Relaxed structures: Mg2GeO4

In Mg2GeO4, one Ge atom in 4 was replaced by Ti, Ga or Nb. All runs used one cell of 28 atoms, in which the atoms and the lattice relaxed.

Mg2GeO4 (Imma), relaxed in BEEF-vdW (VASP):
{"group": "Imma", "cell": {"a": 5.971, "b": 5.976, "c": 8.447}, "sites": [["Ge", "4a", 0, 0, 0], ["Mg", "4c", 0.25, 0.25, 0.25], ["Mg", "4e", 0, 0.25, 0.6408], ["O", "8h", 0, 0.0149, 0.2216], ["O", "8i", 0.2236, 0.25, 0.0006]]}

Mg2GeO4 (Imma), relaxed in BLYP (VASP):
{"group": "Imma", "cell": {"a": 6.006, "b": 6.026, "c": 8.49}, "sites": [["Ge", "4a", 0, 0, 0], ["Mg", "4c", 0.25, 0.25, 0.25], ["Mg", "4e", 0, 0.25, 0.6407], ["O", "8h", 0, 0.0155, 0.2232], ["O", "8i", 0.2244, 0.25, 0.0008]]}

Mg2GeO4 (Imma), relaxed in r2SCAN+D3(BJ) (our DFT code):
{"group": "Imma", "cell": {"a": 5.852, "b": 5.867, "c": 8.328}, "sites": [["Ge", "4d", 0.25, 0.25, 0.75], ["Mg", "4a", 0, 0, 0], ["Mg", "4e", 0, 0.25, 0.3893], ["O", "8h", 0, 0.0275, 0.7508], ["O", "8i", 0.2361, 0.25, 0.9711]]}

Mg2GeO4 (Imma), relaxed in HISS (our DFT code):
{"group": "Imma", "cell": {"a": 5.826, "b": 5.857, "c": 8.33}, "sites": [["Ge", "4d", 0.25, 0.25, 0.75], ["Mg", "4a", 0, 0, 0], ["Mg", "4e", 0, 0.25, 0.3894], ["O", "8h", 0, 0.0296, 0.7506], ["O", "8i", 0.2365, 0.25, 0.9693]]}

Mg2GeO4 (Imma), relaxed in LDA+U (SIESTA):
{"group": "Imma", "cell": {"a": 5.868, "b": 5.883, "c": 8.349}, "sites": [["Ge", "4a", 0, 0, 0], ["Mg", "4c", 0.25, 0.25, 0.25], ["Mg", "4e", 0, 0.25, 0.6409], ["O", "8h", 0, 0.0157, 0.2222], ["O", "8i", 0.224, 0.25, 0.0013]]}

Ti substituting for Ge in Mg2GeO4 (Imma), 1 in 4, relaxed in r2SCAN (our DFT code):
{"group": "P2/m", "cell": {"a": 5.9, "b": 5.907, "c": 8.371, "beta": 90.07}, "sites": [["Ge", "1d", 0.5, 0, 0], ["Ge", "1f", 0, 0.5, 0.5], ["Ge", "1h", 0.5, 0.5, 0.5], ["Mg", "2m", 0.2498, 0, 0.6368], ["Mg", "2n", 0.2532, 0.5, 0.8598], ["Mg", "4o", 0.2513, 0.2507, 0.251], ["O", "2m", 0.0164, 0, 0.2281], ["O", "2m", 0.4874, 0, 0.2206], ["O", "2n", 0.0134, 0.5, 0.2791], ["O", "2n", 0.4852, 0.5, 0.28], ["O", "4o", 0.2507, 0.2792, 0.4995], ["O", "4o", 0.2553, 0.2252, 0.0015], ["Ti", "1a", 0, 0, 0]]}

Ti substituting for Ge in Mg2GeO4 (Imma), 1 in 4, relaxed in PBEsol (our DFT code):
{"group": "P2/m", "cell": {"a": 5.914, "b": 5.917, "c": 8.395, "beta": 90.11}, "sites": [["Ge", "1d", 0.5, 0, 0], ["Ge", "1f", 0, 0.5, 0.5], ["Ge", "1h", 0.5, 0.5, 0.5], ["Mg", "2m", 0.2496, 0, 0.6376], ["Mg", "2n", 0.2534, 0.5, 0.8597], ["Mg", "4o", 0.2507, 0.2506, 0.2507], ["O", "2m", 0.0161, 0, 0.2272], ["O", "2m", 0.4867, 0, 0.2207], ["O", "2n", 0.0134, 0.5, 0.2788], ["O", "2n", 0.4847, 0.5, 0.2796], ["O", "4o", 0.2507, 0.2784, 0.4993], ["O", "4o", 0.2541, 0.2252, 0.0013], ["Ti", "1a", 0, 0, 0]]}

Ti substituting for Ge in Mg2GeO4 (Imma), 1 in 4, relaxed in BEEF-vdW (VASP):
{"group": "P2/m", "cell": {"a": 5.996, "b": 5.985, "c": 8.464, "beta": 90.1}, "sites": [["Ge", "1d", 0.5, 0, 0], ["Ge", "1f", 0, 0.5, 0.5], ["Ge", "1h", 0.5, 0.5, 0.5], ["Mg", "2m", 0.2494, 0, 0.6382], ["Mg", "2n", 0.2531, 0.5, 0.8591], ["Mg", "4o", 0.2509, 0.2506, 0.2508], ["O", "2m", 0.0165, 0, 0.2279], ["O", "2m", 0.4863, 0, 0.2213], ["O", "2n", 0.0139, 0.5, 0.2782], ["O", "2n", 0.4844, 0.5, 0.279], ["O", "4o", 0.2508, 0.2775, 0.4993], ["O", "4o", 0.2537, 0.226, 0.0012], ["Ti", "1a", 0, 0, 0]]}

Ti substituting for Ge in Mg2GeO4 (Imma), 1 in 4, relaxed in BLYP (VASP):
{"group": "P2/m", "cell": {"a": 6.041, "b": 6.018, "c": 8.502, "beta": 90.12}, "sites": [["Ge", "1d", 0.5, 0, 0], ["Ge", "1f", 0, 0.5, 0.5], ["Ge", "1h", 0.5, 0.5, 0.5], ["Mg", "2m", 0.2492, 0, 0.6382], ["Mg", "2n", 0.2532, 0.5, 0.8596], ["Mg", "4o", 0.2504, 0.2506, 0.2505], ["O", "2m", 0.0165, 0, 0.2282], ["O", "2m", 0.4854, 0, 0.2228], ["O", "2n", 0.0143, 0.5, 0.2767], ["O", "2n", 0.4836, 0.5, 0.2774], ["O", "4o", 0.2507, 0.2766, 0.4991], ["O", "4o", 0.2529, 0.2263, 0.0012], ["Ti", "1a", 0, 0, 0]]}

Ti substituting for Ge in Mg2GeO4 (Imma), 1 in 4, relaxed in r2SCAN+D3(BJ) (our DFT code):
{"group": "P2/m", "cell": {"a": 5.881, "b": 5.883, "c": 8.343, "beta": 90.06}, "sites": [["Ge", "1d", 0.5, 0, 0], ["Ge", "1f", 0, 0.5, 0.5], ["Ge", "1h", 0.5, 0.5, 0.5], ["Mg", "2m", 0.25, 0, 0.6364], ["Mg", "2n", 0.2531, 0.5, 0.8602], ["Mg", "4o", 0.2513, 0.2507, 0.251], ["O", "2m", 0.0163, 0, 0.2285], ["O", "2m", 0.4875, 0, 0.221], ["O", "2n", 0.0133, 0.5, 0.2787], ["O", "2n", 0.4854, 0.5, 0.2797], ["O", "4o", 0.2507, 0.2788, 0.4993], ["O", "4o", 0.2554, 0.2257, 0.0017], ["Ti", "1a", 0, 0, 0]]}

Ti substituting for Ge in Mg2GeO4 (Imma), 1 in 4, relaxed in HSE06 (our DFT code):
{"group": "P2/m", "cell": {"a": 5.891, "b": 5.9, "c": 8.37, "beta": 90.07}, "sites": [["Ge", "1d", 0.5, 0, 0], ["Ge", "1f", 0, 0.5, 0.5], ["Ge", "1h", 0.5, 0.5, 0.5], ["Mg", "2m", 0.2499, 0, 0.6373], ["Mg", "2n", 0.253, 0.5, 0.8595], ["Mg", "4o", 0.2513, 0.2506, 0.251], ["O", "2m", 0.016, 0, 0.2269], ["O", "2m", 0.4873, 0, 0.22], ["O", "2n", 0.0134, 0.5, 0.2797], ["O", "2n", 0.4853, 0.5, 0.2806], ["O", "4o", 0.2507, 0.2797, 0.4996], ["O", "4o", 0.2548, 0.2245, 0.0013], ["Ti", "1a", 0, 0, 0]]}

Ti substituting for Ge in Mg2GeO4 (Imma), 1 in 4, relaxed in HISS (our DFT code):
{"group": "P2/m", "cell": {"a": 5.859, "b": 5.874, "c": 8.345, "beta": 90.04}, "sites": [["Ge", "1d", 0.5, 0, 0], ["Ge", "1f", 0, 0.5, 0.5], ["Ge", "1h", 0.5, 0.5, 0.5], ["Mg", "2m", 0.2501, 0, 0.6367], ["Mg", "2n", 0.2529, 0.5, 0.8598], ["Mg", "4o", 0.2516, 0.2506, 0.2512], ["O", "2m", 0.0159, 0, 0.2267], ["O", "2m", 0.4879, 0, 0.2192], ["O", "2n", 0.0132, 0.5, 0.2807], ["O", "2n", 0.4859, 0.5, 0.2815], ["O", "4o", 0.2507, 0.2809, 0.4996], ["O", "4o", 0.2554, 0.2237, 0.0015], ["Ti", "1a", 0, 0, 0]]}

Ti substituting for Ge in Mg2GeO4 (Imma), 1 in 4, relaxed in LDA+U (SIESTA):
{"group": "P2/m", "cell": {"a": 5.908, "b": 5.883, "c": 8.365, "beta": 90.08}, "sites": [["Ge", "1d", 0.5, 0, 0], ["Ge", "1f", 0, 0.5, 0.5], ["Ge", "1h", 0.5, 0.5, 0.5], ["Mg", "2m", 0.2492, 0, 0.638], ["Mg", "2n", 0.2536, 0.5, 0.8591], ["Mg", "4o", 0.2512, 0.2506, 0.2512], ["O", "2m", 0.0174, 0, 0.2283], ["O", "2m", 0.4858, 0, 0.2221], ["O", "2n", 0.0147, 0.5, 0.2775], ["O", "2n", 0.4835, 0.5, 0.2785], ["O", "4o", 0.2507, 0.2774, 0.4988], ["O", "4o", 0.2539, 0.2263, 0.0021], ["Ti", "1a", 0, 0, 0]]}

Ga substituting for Ge in Mg2GeO4 (Imma), 1 in 4, spin-polarized, relaxed in r2SCAN (our DFT code):
{"group": "P2/m", "cell": {"a": 5.903, "b": 5.844, "c": 8.434, "beta": 90.23}, "sites": [["Ga", "1a", 0, 0, 0], ["Ge", "1d", 0.5, 0, 0], ["Ge", "1f", 0, 0.5, 0.5], ["Ge", "1h", 0.5, 0.5, 0.5], ["Mg", "2m", 0.2485, 0, 0.6364], ["Mg", "2n", 0.2564, 0.5, 0.8633], ["Mg", "4o", 0.2523, 0.2489, 0.2486], ["O", "2m", 0.0148, 0, 0.2299], ["O", "2m", 0.4904, 0, 0.2232], ["O", "2n", 0.0096, 0.5, 0.2787], ["O", "2n", 0.4871, 0.5, 0.282], ["O", "4o", 0.2489, 0.2791, 0.4972], ["O", "4o", 0.2611, 0.2265, 0.0038]]}

Ga substituting for Ge in Mg2GeO4 (Imma), 1 in 4, spin-polarized, relaxed in PBEsol (our DFT code):
{"group": "P2/m", "cell": {"a": 5.925, "b": 5.859, "c": 8.459, "beta": 90.27}, "sites": [["Ga", "1a", 0, 0, 0], ["Ge", "1d", 0.5, 0, 0], ["Ge", "1f", 0, 0.5, 0.5], ["Ge", "1h", 0.5, 0.5, 0.5], ["Mg", "2m", 0.2483, 0, 0.6375], ["Mg", "2n", 0.2566, 0.5, 0.8625], ["Mg", "4o", 0.2513, 0.2487, 0.2485], ["O", "2m", 0.015, 0, 0.2293], ["O", "2m", 0.4895, 0, 0.2233], ["O", "2n", 0.0098, 0.5, 0.2787], ["O", "2n", 0.4863, 0.5, 0.2817], ["O", "4o", 0.2491, 0.2784, 0.4973], ["O", "4o", 0.2611, 0.2271, 0.0036]]}

Ga substituting for Ge in Mg2GeO4 (Imma), 1 in 4, spin-polarized, relaxed in BEEF-vdW (VASP):
{"group": "P2/m", "cell": {"a": 6.011, "b": 5.927, "c": 8.526, "beta": 90.24}, "sites": [["Ga", "1a", 0, 0, 0], ["Ge", "1d", 0.5, 0, 0], ["Ge", "1f", 0, 0.5, 0.5], ["Ge", "1h", 0.5, 0.5, 0.5], ["Mg", "2m", 0.2484, 0, 0.6379], ["Mg", "2n", 0.2569, 0.5, 0.8623], ["Mg", "4o", 0.2515, 0.2487, 0.2486], ["O", "2m", 0.0156, 0, 0.2307], ["O", "2m", 0.4891, 0, 0.2245], ["O", "2n", 0.0103, 0.5, 0.2776], ["O", "2n", 0.4857, 0.5, 0.281], ["O", "4o", 0.2492, 0.2779, 0.4975], ["O", "4o", 0.2615, 0.2278, 0.0036]]}

Ga substituting for Ge in Mg2GeO4 (Imma), 1 in 4, spin-polarized, relaxed in BLYP (VASP):
{"group": "P2/m", "cell": {"a": 6.057, "b": 5.96, "c": 8.565, "beta": 90.24}, "sites": [["Ga", "1a", 0, 0, 0], ["Ge", "1d", 0.5, 0, 0], ["Ge", "1f", 0, 0.5, 0.5], ["Ge", "1h", 0.5, 0.5, 0.5], ["Mg", "2m", 0.2481, 0, 0.6377], ["Mg", "2n", 0.2566, 0.5, 0.8629], ["Mg", "4o", 0.2513, 0.2485, 0.2484], ["O", "2m", 0.0159, 0, 0.2317], ["O", "2m", 0.4884, 0, 0.226], ["O", "2n", 0.0108, 0.5, 0.2761], ["O", "2n", 0.4851, 0.5, 0.2792], ["O", "4o", 0.2492, 0.2771, 0.4973], ["O", "4o", 0.2609, 0.2283, 0.0038]]}

Ga substituting for Ge in Mg2GeO4 (Imma), 1 in 4, spin-polarized, relaxed in r2SCAN+D3(BJ) (our DFT code):
{"group": "P2/m", "cell": {"a": 5.885, "b": 5.819, "c": 8.408, "beta": 90.21}, "sites": [["Ga", "1a", 0, 0, 0], ["Ge", "1d", 0.5, 0, 0], ["Ge", "1f", 0, 0.5, 0.5], ["Ge", "1h", 0.5, 0.5, 0.5], ["Mg", "2m", 0.2489, 0, 0.6361], ["Mg", "2n", 0.2562, 0.5, 0.8636], ["Mg", "4o", 0.2519, 0.2489, 0.2486], ["O", "2m", 0.0144, 0, 0.2303], ["O", "2m", 0.4903, 0, 0.2236], ["O", "2n", 0.0095, 0.5, 0.2784], ["O", "2n", 0.4873, 0.5, 0.2816], ["O", "4o", 0.2492, 0.2787, 0.4971], ["O", "4o", 0.2611, 0.2268, 0.0039]]}

Ga substituting for Ge in Mg2GeO4 (Imma), 1 in 4, spin-polarized, relaxed in HSE06 (our DFT code):
{"group": "P2/m", "cell": {"a": 5.895, "b": 5.844, "c": 8.43, "beta": 90.12}, "sites": [["Ga", "1a", 0, 0, 0], ["Ge", "1d", 0.5, 0, 0], ["Ge", "1f", 0, 0.5, 0.5], ["Ge", "1h", 0.5, 0.5, 0.5], ["Mg", "2m", 0.2522, 0, 0.6355], ["Mg", "2n", 0.2558, 0.5, 0.8641], ["Mg", "4o", 0.2573, 0.2496, 0.2482], ["O", "2m", 0.0139, 0, 0.232], ["O", "2m", 0.4899, 0, 0.2224], ["O", "2n", 0.0104, 0.5, 0.2785], ["O", "2n", 0.4886, 0.5, 0.2826], ["O", "4o", 0.2487, 0.28, 0.4972], ["O", "4o", 0.2593, 0.2254, 0.0038]]}

Ga substituting for Ge in Mg2GeO4 (Imma), 1 in 4, spin-polarized, relaxed in HISS (our DFT code):
{"group": "P2/m", "cell": {"a": 5.858, "b": 5.817, "c": 8.405, "beta": 90.06}, "sites": [["Ga", "1a", 0, 0, 0], ["Ge", "1d", 0.5, 0, 0], ["Ge", "1f", 0, 0.5, 0.5], ["Ge", "1h", 0.5, 0.5, 0.5], ["Mg", "2m", 0.2537, 0, 0.6342], ["Mg", "2n", 0.2546, 0.5, 0.8645], ["Mg", "4o", 0.2576, 0.2505, 0.2482], ["O", "2m", 0.0127, 0, 0.2321], ["O", "2m", 0.4899, 0, 0.2216], ["O", "2n", 0.0106, 0.5, 0.2795], ["O", "2n", 0.4898, 0.5, 0.2833], ["O", "4o", 0.249, 0.281, 0.497], ["O", "4o", 0.2588, 0.2242, 0.004]]}

Ga substituting for Ge in Mg2GeO4 (Imma), 1 in 4, spin-polarized, relaxed in LDA+U (SIESTA):
{"group": "P2/m", "cell": {"a": 5.908, "b": 5.816, "c": 8.43, "beta": 90.25}, "sites": [["Ga", "1a", 0, 0, 0], ["Ge", "1d", 0.5, 0, 0], ["Ge", "1f", 0, 0.5, 0.5], ["Ge", "1h", 0.5, 0.5, 0.5], ["Mg", "2m", 0.2482, 0, 0.6382], ["Mg", "2n", 0.2564, 0.5, 0.8624], ["Mg", "4o", 0.2509, 0.2489, 0.2485], ["O", "2m", 0.0153, 0, 0.2291], ["O", "2m", 0.4884, 0, 0.2244], ["O", "2n", 0.0106, 0.5, 0.2776], ["O", "2n", 0.4855, 0.5, 0.2805], ["O", "4o", 0.2492, 0.2767, 0.4963], ["O", "4o", 0.2599, 0.2278, 0.0045]]}

Nb substituting for Ge in Mg2GeO4 (Imma), 1 in 4, spin-polarized, relaxed in r2SCAN (our DFT code):
{"group": "P2/m", "cell": {"a": 6.009, "b": 5.93, "c": 8.348, "beta": 90.17}, "sites": [["Ge", "1d", 0.5, 0, 0], ["Ge", "1f", 0, 0.5, 0.5], ["Ge", "1h", 0.5, 0.5, 0.5], ["Mg", "2m", 0.2528, 0, 0.3661], ["Mg", "2n", 0.2545, 0.5, 0.141], ["Mg", "4o", 0.2565, 0.2517, 0.7469], ["Nb", "1a", 0, 0, 0], ["O", "2m", 0.0183, 0, 0.7647], ["O", "2m", 0.4861, 0, 0.774], ["O", "2n", 0.0158, 0.5, 0.7224], ["O", "2n", 0.4858, 0.5, 0.7192], ["O", "4o", 0.2504, 0.2816, 0.4995], ["O", "4o", 0.2678, 0.2265, 0.9983]]}

Nb substituting for Ge in Mg2GeO4 (Imma), 1 in 4, spin-polarized, relaxed in BEEF-vdW (VASP):
{"group": "P2/m", "cell": {"a": 6.103, "b": 6.007, "c": 8.451, "beta": 90.14}, "sites": [["Ge", "1d", 0.5, 0, 0], ["Ge", "1f", 0, 0.5, 0.5], ["Ge", "1h", 0.5, 0.5, 0.5], ["Mg", "2m", 0.2532, 0, 0.3649], ["Mg", "2n", 0.2536, 0.5, 0.1418], ["Mg", "4o", 0.256, 0.2516, 0.747], ["Nb", "1a", 0, 0, 0], ["O", "2m", 0.0169, 0, 0.7663], ["O", "2m", 0.4843, 0, 0.7728], ["O", "2n", 0.0164, 0.5, 0.7234], ["O", "2n", 0.4853, 0.5, 0.7204], ["O", "4o", 0.2506, 0.2797, 0.4998], ["O", "4o", 0.2639, 0.2269, 0.9987]]}

Nb substituting for Ge in Mg2GeO4 (Imma), 1 in 4, spin-polarized, relaxed in BLYP (VASP):
{"group": "P2/m", "cell": {"a": 6.154, "b": 6.045, "c": 8.502, "beta": 90.11}, "sites": [["Ge", "1d", 0.5, 0, 0], ["Ge", "1f", 0, 0.5, 0.5], ["Ge", "1h", 0.5, 0.5, 0.5], ["Mg", "2m", 0.2532, 0, 0.3655], ["Mg", "2n", 0.2542, 0.5, 0.1418], ["Mg", "4o", 0.256, 0.2516, 0.7466], ["Nb", "1a", 0, 0, 0], ["O", "2m", 0.0174, 0, 0.7639], ["O", "2m", 0.4837, 0, 0.7713], ["O", "2n", 0.0166, 0.5, 0.7244], ["O", "2n", 0.4844, 0.5, 0.7217], ["O", "4o", 0.2509, 0.2789, 0.5001], ["O", "4o", 0.2636, 0.2284, 0.9984]]}

Nb substituting for Ge in Mg2GeO4 (Imma), 1 in 4, spin-polarized, relaxed in r2SCAN+D3(BJ) (our DFT code):
{"group": "P2/m", "cell": {"a": 5.991, "b": 5.906, "c": 8.317, "beta": 90.18}, "sites": [["Ge", "1d", 0.5, 0, 0], ["Ge", "1f", 0, 0.5, 0.5], ["Ge", "1h", 0.5, 0.5, 0.5], ["Mg", "2m", 0.2528, 0, 0.3664], ["Mg", "2n", 0.2542, 0.5, 0.1408], ["Mg", "4o", 0.2565, 0.2518, 0.7469], ["Nb", "1a", 0, 0, 0], ["O", "2m", 0.0184, 0, 0.7641], ["O", "2m", 0.4863, 0, 0.7736], ["O", "2n", 0.0159, 0.5, 0.723], ["O", "2n", 0.486, 0.5, 0.7196], ["O", "4o", 0.2504, 0.2813, 0.4995], ["O", "4o", 0.268, 0.227, 0.9982]]}

Nb substituting for Ge in Mg2GeO4 (Imma), 1 in 4, spin-polarized, relaxed in LDA+U (SIESTA) (doubtful):
{"group": "P2/m", "cell": {"a": 6.013, "b": 5.907, "c": 8.346, "beta": 90.17}, "sites": [["Ge", "1d", 0.5, 0, 0], ["Ge", "1f", 0, 0.5, 0.5], ["Ge", "1h", 0.5, 0.5, 0.5], ["Mg", "2m", 0.2542, 0, 0.3658], ["Mg", "2n", 0.2517, 0.5, 0.1425], ["Mg", "4o", 0.2552, 0.2515, 0.7465], ["Nb", "1a", 0, 0, 0], ["O", "2m", 0.0168, 0, 0.7657], ["O", "2m", 0.4819, 0, 0.77], ["O", "2n", 0.0181, 0.5, 0.7241], ["O", "2n", 0.4844, 0.5, 0.7218], ["O", "4o", 0.2505, 0.2803, 0.5], ["O", "4o", 0.2585, 0.2263, 0.9984]]}
